Relaxed structures: amorphous SiO2/HfO2 with an oxide layer of 75% Mo and 25% Lu

Each slab has the added oxide between SiO2 below and HfO2 above. Learned potentials melted, quenched and relaxed it. DFT then relaxed only its middle, for up to 12 steps.

A slab (Hf24Lu2Mo6O117Si24), relaxed in r2SCAN:
173
Lattice="10.5 0 0 0 10.5 0 0 0 30" pbc="T T F"
O 7.008 1.477 5.062
O 7.602 4.289 5.095
O 7.91 9.407 5.147
O 3.692 1.853 5.262
O 8.846 6.849 5.32
O 3.615 4.779 5.363
O 2.352 7.379 5.438
O 5.194 10.15 5.466
O 0.074 8.82 5.67
Si 6.789 10.482 5.706
Si 7.038 2.917 5.832
O 2.514 9.981 5.764
Si 9.007 8.393 5.873
Si 3.836 0.393 6.016
Si 3.943 3.288 6.017
Si 7.943 5.652 5.967
Si 2.973 6.073 6.185
Si 1.629 8.667 6.158
O 6.534 6.389 6.279
O 5.534 3.272 6.372
O 1.665 5.462 6.936
O 8.116 2.613 6.998
O 2.869 3.189 7.246
O 4.109 6.675 7.191
O 8.678 5.124 7.331
O 6.96 10.434 7.327
O 8.649 8.45 7.471
O 3.984 0.674 7.621
O 0.127 3.354 7.55
Si 5.672 6.67 7.611
Si 1.584 4.051 7.714
Si 9.042 3.619 7.846
O 1.655 8.47 7.785
Si 7.398 9.168 8.247
O 6.181 8.06 8.306
O 5.913 5.393 8.579
Si 3.687 0.68 9.197
O 8.602 3.208 9.346
O 1.914 4.378 9.256
Si 1.828 8.779 9.385
O 2.328 10.338 9.511
O 7.933 9.703 9.668
O 3.624 2.175 9.878
O 10.028 5.335 9.918
O 4.965 10.445 9.902
O 2.986 7.854 10.076
Si 5.976 5.344 10.194
O 0.498 8.472 10.254
Si 0.802 4.437 10.386
O 7.444 5.857 10.58
O 0.301 2.926 10.747
O 5.599 3.828 10.695
Si 9.167 2.827 10.82
O 5.044 6.52 10.796
Si 8.918 5.582 11.112
O 8.641 1.364 11.187
Si 4.403 2.805 11.176
Si 8.195 10.295 11.162
Si 3.964 7.589 11.332
Si 5.221 10.405 11.51
O 1.39 5.247 11.629
O 8.796 4.085 11.825
Si 10.387 8.231 11.777
O 9.467 6.868 11.891
O 9.313 9.458 11.95
O 6.762 10.201 11.912
O 4.81 1.439 12.011
O 4.447 9.016 11.986
O 3.521 3.832 12.126
Si 2.687 5.167 12.544
O 3.327 6.677 12.573
O 1.007 8.193 12.912
O 2.101 4.991 14.063
O 1.891 1.962 14.266
Lu 2.083 7.83 14.687
O 8.508 7.598 14.922
Mo 2.312 3.391 15.082
O 3.24 9.557 15.199
O 5.283 1.113 15.298
O 4.021 3.403 15.408
O 3.915 6.73 15.42
O 8.363 10.473 15.527
O 0.391 8.804 15.643
Mo 9.155 8.776 15.92
O 7.281 2.919 16.096
Mo 4.502 10.343 16.196
O 5.795 9.271 16.425
O 1.372 3.421 16.579
Mo 7.821 1.363 16.689
O 1.396 6.171 16.732
O 6.336 6.638 16.803
Mo 4.668 6.663 17.019
Lu 5.19 2.878 17.141
O 9.641 4.582 17.543
O 3.874 1.09 17.574
O 4.272 4.917 17.635
O 8.949 8.306 17.619
O 9.215 1.51 17.718
O 6.509 1.076 17.785
O 3.894 8.153 17.764
Mo 0.798 4.968 17.859
O 1.989 4.029 19.113
O 0.116 6.067 19.284
O 4.766 2.979 19.377
O 5.152 6.567 19.443
O 5.1 9.927 19.545
O 10.287 10.1 19.518
O 7.667 3.123 19.55
O 8 6.524 19.638
O 2.643 6.587 19.64
O 2.57 9.96 19.61
O 7.821 10.049 19.611
Hf 3.93 1.033 19.712
O 10.211 3.032 19.65
Hf 9.011 8.415 19.719
Hf 3.881 4.91 19.766
Hf 9.141 1.286 19.911
Hf 9.012 4.72 19.911
Hf 3.87 8.276 19.882
Hf 6.501 6.542 21.048
O 0.057 8.155 21.034
Hf 1.159 10.002 21.017
Hf 6.361 3.011 21.064
Hf 1.158 3.108 21.069
Hf 1.242 6.49 21.084
Hf 6.455 9.998 21.086
O 5.315 1.256 21.233
O 2.602 1.508 21.246
O 5.317 4.779 21.22
O 0.086 1.28 21.368
O 10.492 4.83 21.402
O 5.324 8.231 21.36
O 7.832 1.324 21.519
O 2.611 4.724 21.499
O 7.848 8.305 21.491
O 7.798 4.761 21.55
O 2.549 8.288 21.553
O 1.438 3.047 23.177
O 6.687 3.037 23.177
O 6.687 6.539 23.181
O 1.437 6.555 23.18
O 6.687 10.036 23.183
O 1.437 10.053 23.183
O 3.966 3.044 23.373
O 9.216 3.043 23.379
O 3.966 6.547 23.375
O 9.214 6.548 23.38
O 3.966 10.044 23.376
O 9.216 10.046 23.379
Hf 2.851 1.294 23.662
Hf 8.102 1.293 23.664
Hf 2.854 4.795 23.658
Hf 8.104 4.793 23.664
Hf 2.85 8.296 23.666
Hf 8.1 8.296 23.667
Hf 0.192 3.046 24.765
Hf 5.439 3.039 24.763
Hf 0.189 6.549 24.767
Hf 5.437 6.539 24.766
Hf 0.187 10.049 24.77
Hf 5.436 10.039 24.767
O 1.485 1.302 25.139
O 6.731 1.287 25.136
O 1.487 4.799 25.131
O 6.736 4.783 25.136
O 1.482 8.3 25.14
O 6.731 8.284 25.141
O 4.29 1.292 25.19
O 9.541 1.298 25.195
O 4.294 4.792 25.187
O 9.547 4.798 25.19
O 4.289 8.292 25.194
O 9.54 8.301 25.196

A slab (Hf24Lu2Mo6O117Si24), relaxed in r2SCAN:
173
Lattice="10.5 0 0 0 10.5 0 0 0 31" pbc="T T F"
O 9.705 2.914 5.543
O 0.666 5.363 5.461
O 2.442 7.147 5.831
O 4.953 0.424 5.902
O 10.183 0.298 5.97
O 7.594 1.298 5.981
O 0.193 8.203 6.067
O 2.316 9.972 6.068
Si 9.18 1.547 6.32
Si 10.303 4.247 6.277
O 4.221 5.457 6.309
Si 0.956 6.766 6.285
O 5.508 2.968 6.437
O 4.506 8.368 6.53
Si 0.749 9.684 6.533
Si 6.073 1.426 6.584
O 6.653 5.391 6.575
Si 3.874 9.891 6.604
O 9.153 5.271 6.736
Si 3.725 6.947 6.767
Si 5.353 4.503 6.954
O 0.578 3.699 7.598
Si 7.882 5.614 7.58
O 9.308 1.839 7.918
O 0.909 6.389 7.884
O 6.154 0.969 8.149
O 7.91 7.113 8.231
O 0.769 9.697 8.167
O 3.804 10.355 8.169
O 3.369 6.848 8.363
O 5.13 4.514 8.575
Si 10.492 2.656 8.694
O 7.689 4.542 8.801
Si 4.909 0.551 9.118
O 1.204 1.643 9.071
Si 2.011 6.292 9.069
Si 0.991 0.086 9.492
Si 6.316 4.749 9.661
O 4.387 1.924 9.803
O 2.249 4.829 9.792
Si 7.743 7.18 9.843
O 9.879 3.349 10.013
O 6.416 6.278 10.219
O 1.522 7.242 10.291
O 10.156 0.068 10.428
O 2.207 10.085 10.446
O 5.29 10.083 10.359
O 9.064 6.472 10.474
O 7.652 8.634 10.533
O 6.139 3.702 10.853
Si 4.939 2.656 11.144
Si 2.414 4.4 11.376
Si 10.009 3.41 11.631
O 3.673 3.464 11.721
O 1.084 3.66 11.921
Si 1.618 7.04 11.903
Si 10.023 0.421 12.013
Si 5.26 10.44 11.954
O 5.596 1.53 12.114
Si 9.214 6.255 12.074
Si 2.288 9.909 12.066
O 9.574 1.969 12.247
O 2.599 5.79 12.2
Si 7.759 8.818 12.158
O 9.123 4.631 12.28
O 0.17 6.741 12.549
O 2.18 8.379 12.552
O 8.911 9.883 12.569
O 3.76 10.338 12.562
O 1.011 0.223 12.672
O 8.122 7.309 12.743
O 6.335 9.443 12.663
O 10.174 10.066 15.247
O 6.272 0.337 15.811
O 9.547 4.713 15.891
O 4.441 4.042 16.13
O 1.485 8.633 16.724
O 8.215 9.134 16.906
Mo 9.93 10.423 16.857
O 8.712 1.208 16.962
O 1.596 3.784 17.079
Mo 6.585 9.835 17.116
O 5.093 8.735 17.184
O 0.84 1.033 17.259
Mo 10.475 4.536 17.291
O 5.554 6.019 17.731
Mo 4.572 3.815 17.782
O 3.665 2.24 18.152
O 6.31 3.555 18.254
O 10.464 5.966 18.311
Mo 1.844 8.763 18.372
Hf 1.729 2.27 18.541
O 9.932 3.227 18.494
O 6.616 0.379 18.632
Mo 5.192 7.417 18.64
O 10.45 9.492 18.614
O 2.84 10.193 18.621
Lu 7.934 2.28 18.664
O 3.444 4.866 18.712
O 3.162 7.54 18.665
O 6.739 8.094 18.996
O 1.399 1.012 20.275
O 8.523 0.986 20.315
O 1.622 3.527 20.276
O 5.026 6.306 20.343
O 4.821 8.913 20.42
O 8.163 3.577 20.464
Lu 10.122 5.069 20.547
O 8.246 6.162 20.487
O 1.478 8.876 20.495
O 4.893 0.895 20.595
O 1.502 6.119 20.572
O 4.95 3.743 20.672
O 8.443 9.03 20.687
Hf 6.678 10.23 20.736
Hf 3.17 5.008 20.781
Hf 10.161 10.138 20.762
Hf 3.208 10.28 20.838
Hf 6.657 4.974 20.956
Hf 8.487 2.324 22.047
Hf 1.386 2.38 22.016
Hf 8.398 7.525 22.028
Hf 4.916 2.313 22.063
Hf 1.417 7.5 22.058
Hf 4.918 7.643 22.069
O 6.754 1.2 22.167
O 10.204 1.151 22.197
O 10.133 6.496 22.214
O 3.084 1.228 22.263
O 3.274 6.463 22.269
O 10.189 3.698 22.377
O 6.597 6.433 22.377
O 6.571 9.007 22.44
O 3.081 3.75 22.468
O 3.201 9.021 22.475
O 10.28 8.995 22.462
O 6.709 3.715 22.553
O 1.425 7.846 24.148
O 1.416 2.595 24.166
O 4.919 2.593 24.161
O 8.418 2.597 24.161
O 4.919 7.844 24.159
O 8.418 7.846 24.152
O 8.422 5.124 24.349
O 1.423 10.375 24.345
O 1.424 5.12 24.35
O 4.922 5.12 24.351
O 4.924 10.371 24.358
O 8.421 10.374 24.352
Hf 3.173 4.005 24.645
Hf 6.672 4.007 24.64
Hf 10.171 4.009 24.645
Hf 3.171 9.257 24.637
Hf 6.672 9.258 24.642
Hf 10.172 9.261 24.631
Hf 1.421 1.34 25.746
Hf 4.923 1.343 25.747
Hf 8.422 1.345 25.745
Hf 1.425 6.597 25.734
Hf 4.923 6.591 25.741
Hf 8.423 6.596 25.737
O 3.171 2.637 26.121
O 6.67 2.638 26.116
O 10.165 2.641 26.122
O 3.166 7.889 26.111
O 6.675 7.886 26.114
O 10.173 7.892 26.102
O 3.168 0.195 26.165
O 6.675 0.195 26.173
O 10.174 0.197 26.162
O 3.174 5.447 26.166
O 6.673 5.445 26.165
O 10.174 5.452 26.164

A slab (Hf24Lu2Mo6O117Si24), relaxed in r2SCAN:
173
Lattice="10.5 0 0 0 10.5 0 0 0 31" pbc="T T F"
O 9.567 7.525 5.414
O 6.724 8.22 5.392
O 1.742 6.793 5.87
O 4.538 7.1 5.913
Si 8.147 7.855 6.182
Si 5.357 8.448 6.331
Si 0.199 6.823 6.392
O 7.968 3.675 6.562
O 10.166 5.298 6.642
Si 3.17 6.574 6.642
O 4.016 9.436 6.673
O 5.403 3.307 6.842
O 6.979 1.038 6.855
O 3.407 5.007 6.893
O 7.877 6.436 7.026
O 8.493 9.266 6.964
Si 6.842 2.643 7.19
Si 8.683 5.002 7.248
O 6.141 8.973 7.688
Si 7.304 10.127 7.675
Si 4.506 4.257 7.809
O 0.11 7.643 7.794
O 3.148 7.397 8.046
Si 3.329 9.028 8.121
O 1.824 9.548 8.371
O 5.345 5.358 8.722
O 6.963 2.756 8.8
O 3.683 3.305 8.82
O 8.854 4.557 8.821
Si 0.592 8.653 8.958
O 7.638 0.006 9.202
O 9.391 1.949 9.448
O 4.172 9.455 9.437
O 10.077 9.801 9.441
Si 8.333 3.204 9.58
Si 9.066 0.42 9.923
O 0.921 7.763 10.249
Si 5.148 5.708 10.329
Si 3.347 3.331 10.444
O 4.272 7.067 10.64
Si 4.665 8.656 10.744
O 1.868 3.915 10.928
O 6.627 6.011 10.929
O 8.838 7.465 10.879
O 3.51 1.804 11.007
O 4.438 4.416 11.015
O 6.288 8.608 10.973
O 8.048 3.413 11.149
Si 7.31 7.396 11.425
O 9.32 0.352 11.541
Si 10.376 7.46 11.451
O 1.526 0.283 11.781
O 3.882 9.589 11.82
Si 3.12 0.536 11.979
O 0.306 5.998 11.963
Si 0.976 4.529 12.164
Si 0.102 10.316 12.413
O 10.223 3.56 12.547
O 0.02 8.686 12.523
Si 8.614 3.292 12.674
O 7.445 7.539 13.035
O 1.987 4.686 13.443
O 5.991 10.276 13.432
O 3.544 0.961 13.494
O 8.266 1.903 13.491
O 7.654 4.14 13.727
O 0.121 0.477 13.909
Mo 6.322 8.564 14.147
Si 4.98 0.776 14.246
O 5.698 2.216 14.327
O 4.883 7.702 14.353
Si 7.253 2.721 14.549
Mo 1.686 4.894 15.29
O 0.022 4.748 15.462
O 7.106 8.746 15.62
O 4.735 10.4 15.609
Mo 0.332 0.281 15.746
O 0.986 9.157 15.866
O 2.196 6.423 16.045
O 7.552 2.595 16.093
O 2.433 3.546 16.146
O 9.312 0.38 16.467
O 1.437 1.28 16.749
O 5.006 6.373 16.856
O 8.007 6.909 17.071
Si 4.739 0.039 17.244
O 4.569 1.69 17.345
Lu 1.699 7.989 17.516
O 0.121 6.442 17.756
O 3.432 9.753 17.895
O 6.19 10.284 17.945
Lu 7.036 1.994 18.019
Hf 2.789 2.36 17.953
O 10.085 8.876 18.098
O 10.148 3.807 18.202
O 3.538 4.231 18.314
O 6.269 4.162 18.27
Mo 4.998 5.525 18.299
Mo 9.134 7.238 18.256
O 3.711 6.42 19.486
O 1.524 3.154 19.636
O 6.092 6.377 19.587
O 8.517 0.503 19.711
O 3.456 1.525 19.726
O 8.818 5.82 19.727
O 1.56 8.407 19.679
O 8.284 8.371 19.708
O 1.218 0.441 19.796
O 8.33 3.21 19.779
Mo 10.224 4.259 19.812
O 6.062 1.445 19.897
O 1.111 5.584 20.037
O 4.888 9.021 20.022
Hf 10.129 9.77 20.039
Hf 3.047 9.843 20.102
Hf 6.707 9.861 20.093
Hf 6.861 4.486 20.378
Hf 2.947 4.556 20.35
O 4.915 4.03 20.509
O 10.234 3.083 21.274
Hf 4.865 7.34 21.295
Hf 1.518 1.798 21.353
Hf 8.323 1.793 21.405
Hf 4.864 2.126 21.406
Hf 1.379 7.16 21.447
Hf 8.436 7.156 21.499
O 10.173 8.369 21.489
O 6.673 8.309 21.59
O 3.103 8.366 21.625
O 10.136 0.582 21.828
O 2.994 3.128 21.806
O 6.84 0.395 21.906
O 3.17 0.502 21.878
O 6.772 3.071 21.854
O 6.864 5.79 21.901
O 3.125 5.872 21.891
O 10.101 5.867 21.953
O 1.426 1.709 23.543
O 4.938 1.71 23.54
O 8.431 1.716 23.54
O 1.435 6.958 23.535
O 4.93 6.961 23.538
O 8.43 6.964 23.535
O 1.432 4.429 23.731
O 4.931 4.431 23.728
O 8.431 4.436 23.735
O 1.429 9.681 23.733
O 4.93 9.683 23.737
O 8.43 9.686 23.731
Hf 3.18 0.295 24.023
Hf 6.68 0.301 24.025
Hf 10.18 0.301 24.024
Hf 3.181 5.547 24.018
Hf 6.68 5.55 24.018
Hf 10.182 5.548 24.018
Hf 1.43 2.962 25.126
Hf 4.932 2.964 25.122
Hf 8.431 2.963 25.127
Hf 1.429 8.209 25.121
Hf 4.929 8.21 25.124
Hf 8.429 8.214 25.12
O 3.183 1.667 25.493
O 6.685 1.669 25.5
O 10.178 1.668 25.501
O 3.181 4.109 25.548
O 6.678 4.112 25.547
O 10.182 4.111 25.55
O 3.181 6.915 25.493
O 6.679 6.918 25.492
O 10.183 6.917 25.489
O 10.178 9.358 25.548
O 3.177 9.357 25.551
O 6.681 9.359 25.55

A slab (Hf24Lu2Mo6O117Si24), relaxed in r2SCAN:
173
Lattice="10.5 0 0 0 10.5 0 0 0 30" pbc="T T F"
O 8.241 4.316 5.001
O 5.349 4.508 5.134
O 0.232 5.026 5.12
O 10.277 2.437 5.523
O 2.716 5.594 5.534
O 0.695 7.567 5.591
Si 9.689 3.949 5.707
Si 6.854 4.629 5.816
O 0.072 10.287 5.769
Si 1.188 6.043 5.938
O 2.595 9.152 5.95
O 8.18 1.117 5.963
Si 3.985 4.705 6.059
O 5.634 1.477 6.183
Si 9.772 1.103 6.321
O 3.477 3.138 6.298
O 6.851 6.189 6.326
Si 0.996 9.025 6.258
O 5.046 8.304 6.762
Si 7.044 1.832 6.878
Si 4.295 1.884 6.995
O 6.988 3.467 6.967
Si 3.743 9.258 7.099
O 3.729 0.395 7.312
O 9.613 4.097 7.334
O 4.532 5.652 7.31
Si 5.669 6.847 7.265
O 0.929 5.877 7.549
O 0.747 9.041 7.868
O 9.845 1.242 7.972
O 7.288 1.22 8.374
O 4.702 2.615 8.38
Si 10.188 5.199 8.372
O 3.22 8.6 8.492
O 8.946 6.193 8.657
O 6.398 7.083 8.69
Si 8.731 1.028 9.143
Si 1.76 8.709 9.123
Si 7.618 6.486 9.582
O 0.239 4.634 9.735
Si 3.923 2.9 9.793
O 2.958 1.601 9.933
O 1.458 7.345 9.94
O 8.757 10.056 9.866
O 2.772 4.042 10.138
O 9.177 2.123 10.25
O 1.979 9.757 10.321
O 7.173 5.129 10.396
O 7.879 7.7 10.625
O 5.198 3.261 10.732
Si 1.333 4.352 10.853
Si 2.237 0.663 11.036
Si 7.899 9.265 11.019
Si 5.993 4.543 11.371
O 0.726 0.924 11.542
O 6.688 10.191 11.499
Si 10.046 2.042 11.644
Si 1.689 7.284 11.554
O 0.544 3.34 11.832
O 5.022 5.689 11.842
O 1.61 5.626 11.851
O 0.395 8.069 12.125
O 3.321 0.832 12.245
O 2.996 7.627 12.362
O 8.606 9.173 12.56
O 8.977 1.742 12.781
O 6.626 3.849 12.798
Lu 7.336 0.57 13.29
Lu 3.513 5.765 13.251
Si 9.961 8.631 13.267
O 3.782 3.409 13.367
Si 3.787 1.781 13.465
O 5.405 1.608 13.86
O 10.38 9.982 14.079
Mo 5.813 3.622 14.45
O 9.83 7.474 14.401
O 2.796 1.228 14.639
O 5.25 5.248 14.673
O 2.097 6.413 14.943
O 6.714 9.739 15.089
O 8.783 1.214 15.486
O 7.104 3.32 15.607
O 10.311 4.997 15.594
Mo 0.468 6.551 15.6
Si 2.727 0.297 15.936
O 4.421 3.06 15.889
O 3.981 9.731 15.895
Mo 10.042 10.434 15.868
O 1.393 9.941 16.11
O 9.129 9.202 16.529
Mo 5.704 9.699 16.503
O 2.882 1.282 17.205
Hf 8.823 2.472 17.218
O 0.459 7.294 17.221
O 10.419 1.163 17.344
O 5.919 0.688 17.448
O 5.883 8.2 17.398
Mo 3.642 2.987 17.47
O 2.336 4.068 17.508
O 9.773 3.945 17.872
O 5.124 4.134 18.063
O 8.715 1.775 19.063
O 3.905 2.256 19.245
O 6.844 5.99 19.232
O 1.639 6.118 19.246
O 1.541 9.596 19.169
O 9.595 6.195 19.344
O 9.535 9.469 19.314
O 4.324 9.596 19.316
O 4.444 6.165 19.442
Hf 0.403 7.839 19.422
O 6.798 9.664 19.418
Hf 0.253 0.683 19.491
O 1.082 2.555 19.518
Hf 0.407 4.513 19.451
O 6.423 2.767 19.577
Hf 5.629 7.952 19.599
Hf 5.588 0.806 19.711
Mo 5.711 4.62 19.723
Hf 2.94 6.147 20.81
Hf 8.322 6.148 20.83
Hf 2.913 9.572 20.779
Hf 8.241 9.588 20.836
Hf 2.685 2.469 20.877
Hf 8.1 2.536 20.863
O 1.94 4.369 21.037
O 7.093 7.793 21.006
O 1.805 7.852 21.004
O 1.72 0.721 21.079
O 9.62 4.227 21.105
O 4.507 4.333 21.139
O 7.09 4.435 21.112
O 7.01 0.853 21.198
O 9.584 0.85 21.25
O 4.29 0.841 21.291
O 9.636 7.838 21.282
O 4.365 7.899 21.268
O 3.242 2.587 22.933
O 8.491 2.58 22.934
O 3.241 6.082 22.933
O 8.49 6.084 22.933
O 3.24 9.581 22.932
O 8.49 9.583 22.934
O 0.521 2.582 23.13
O 5.77 2.582 23.131
O 0.519 6.078 23.13
O 5.769 6.083 23.129
O 0.517 9.58 23.13
O 5.771 9.583 23.13
Hf 4.658 0.831 23.414
Hf 9.906 0.832 23.416
Hf 4.656 4.333 23.417
Hf 9.906 4.329 23.417
Hf 4.656 7.833 23.416
Hf 9.905 7.829 23.416
Hf 1.994 2.581 24.52
Hf 7.243 2.581 24.52
Hf 1.993 6.079 24.52
Hf 7.242 6.082 24.519
Hf 1.992 9.58 24.517
Hf 7.244 9.582 24.521
O 0.849 0.831 24.943
O 3.29 0.833 24.885
O 6.098 0.831 24.945
O 8.54 0.835 24.892
O 0.847 4.33 24.946
O 3.29 4.335 24.892
O 6.096 4.333 24.944
O 8.537 4.332 24.888
O 0.849 7.83 24.94
O 3.291 7.831 24.89
O 6.099 7.834 24.943
O 8.541 7.832 24.892

A slab (Hf24Lu2Mo6O117Si24), relaxed in r2SCAN:
173
Lattice="10.5 0 0 0 10.5 0 0 0 30" pbc="T T F"
O 6.974 1.133 5.009
O 1.548 0.157 5.233
O 4.211 0.313 5.189
O 9.504 0.503 5.199
O 8.792 3.213 5.199
Si 8.408 1.641 5.597
O 10.424 8.464 5.726
O 9.564 5.928 5.847
Si 5.689 0.572 5.859
Si 2.854 0.858 5.905
Si 0.152 10.073 5.892
O 3.076 2.492 5.98
Si 8.686 4.574 6.144
O 7.142 5.053 6.125
O 6.045 9.573 6.354
Si 9.586 7.378 6.624
O 4.683 4.481 6.742
O 8.088 7.968 6.723
O 5.433 1.809 6.896
Si 4.251 2.934 7.042
O 8.391 1.663 7.232
Si 5.97 5.375 7.189
O 5.741 6.997 7.268
Si 6.633 8.383 7.266
O 2.651 0.529 7.515
O 0.215 10.229 7.528
O 0.504 2.255 7.57
O 9.149 4.119 7.638
Si 9.465 2.589 8.034
Si 1.196 0.878 8.149
O 10.138 7.206 8.157
O 3.826 2.789 8.581
O 6.43 4.784 8.625
O 6.766 9.087 8.709
O 6.602 1.278 9.523
O 9.285 2.032 9.553
O 8.232 6.44 9.646
Si 9.812 6.752 9.685
O 1.29 0.989 9.762
Si 7.005 10.202 9.819
Si 7.107 5.346 9.998
Si 4.043 2.448 10.122
O 0.023 5.398 10.299
O 8.545 10.2 10.252
O 3.991 0.833 10.457
O 7.707 3.914 10.463
O 3.63 8.559 10.474
Si 6.852 2.545 10.608
O 10.206 7.955 10.71
O 2.72 3.054 10.779
Si 9.021 1.113 10.908
O 5.339 3.033 10.851
Si 1.533 2.018 11.02
O 6.168 6.06 11.065
O 6.117 9.714 11.131
O 0.226 2.928 11.279
Mo 4.311 9.77 11.399
O 7.757 1.783 11.717
Si 0.122 4.493 11.655
O 1.848 7.116 11.87
O 3.898 5.442 12.021
O 9.963 0.666 12.11
Si 0.463 7.881 12.147
O 1.944 1.112 12.297
O 1.455 4.711 12.529
Si 5.431 5.758 12.507
O 9.39 4.736 12.687
Si 2.532 5.897 12.684
O 0.954 9.242 12.842
Si 0.737 0.304 13.013
O 3.924 9.539 13.095
O 6.063 4.452 13.167
O 9.992 7.198 13.245
O 5.381 7.06 13.451
Si 9.542 5.808 13.948
O 2.717 6.386 14.226
O 0.646 0.766 14.54
Lu 7.288 3.887 14.674
O 8.232 5.736 14.803
Lu 4.203 8.104 14.783
O 0.305 5.312 14.883
O 6.217 1.748 15.123
O 9.044 2.601 15.203
Mo 9.884 1.192 15.867
O 5.979 8.904 15.906
O 8.836 10.378 15.912
Mo 1.676 5.832 15.995
O 3.35 9.851 16.24
O 2.585 7.49 16.332
O 2.637 4.51 16.37
O 6.229 3.886 16.614
Mo 6.058 2.136 16.799
O 0.699 9.387 16.936
O 0.305 1.524 17.367
O 4.469 1.542 17.424
Mo 2.288 9.114 17.401
O 7.612 1.551 17.506
O 0.733 6.156 17.459
O 7.541 7.324 17.644
Mo 6.172 8.416 17.581
O 4.665 7.431 17.669
O 6.267 9.931 18.7
O 2.462 10.431 18.87
O 2.329 7.923 19.072
O 9.481 0.008 19.294
O 5.998 5.202 19.282
O 9.452 5.238 19.303
Hf 4.083 1.359 19.45
O 5.958 2.283 19.403
O 2.418 2.485 19.35
O 9.451 2.517 19.39
O 2.55 5.368 19.374
O 9.537 7.727 19.426
Hf 7.855 1.242 19.55
Hf 0.625 1.297 19.482
Hf 0.667 6.389 19.556
Hf 4.32 6.355 19.642
O 6.039 7.642 19.645
Hf 7.814 6.435 19.67
O 4.285 10.24 20.702
Hf 6.006 3.821 20.825
Hf 2.464 9.087 20.791
Hf 9.522 9.13 20.809
Hf 2.476 3.9 20.851
Hf 9.475 3.884 20.866
Hf 6.019 9.144 20.893
O 0.843 10.29 20.926
O 7.654 10.277 20.996
O 0.726 5.005 21.075
O 4.287 4.959 21.137
O 7.716 4.995 21.136
O 4.188 2.455 21.245
O 0.84 7.735 21.25
O 4.093 7.7 21.24
O 0.709 2.476 21.259
O 7.737 2.468 21.273
O 7.823 7.744 21.319
O 2.482 3.623 22.949
O 2.485 8.87 22.944
O 5.993 8.871 22.946
O 9.488 8.871 22.945
O 5.993 3.621 22.952
O 9.489 3.623 22.952
O 2.484 1.094 23.144
O 5.99 1.093 23.141
O 9.486 1.095 23.146
O 2.488 6.343 23.144
O 5.986 6.341 23.14
O 9.485 6.342 23.145
Hf 0.735 2.21 23.435
Hf 4.237 2.208 23.428
Hf 7.738 2.212 23.433
Hf 0.735 7.457 23.426
Hf 4.238 7.458 23.429
Hf 7.737 7.459 23.427
Hf 2.485 4.871 24.536
Hf 5.986 4.874 24.535
Hf 9.486 4.872 24.538
Hf 2.485 10.118 24.531
Hf 5.988 10.122 24.531
Hf 9.486 10.119 24.532
O 0.738 3.575 24.912
O 4.233 3.576 24.899
O 7.741 3.577 24.91
O 0.739 8.822 24.901
O 4.237 8.826 24.899
O 7.739 8.825 24.902
O 0.735 0.765 24.961
O 4.237 0.767 24.953
O 7.736 0.769 24.96
O 0.735 6.019 24.959
O 4.238 6.019 24.962
O 7.732 6.02 24.958
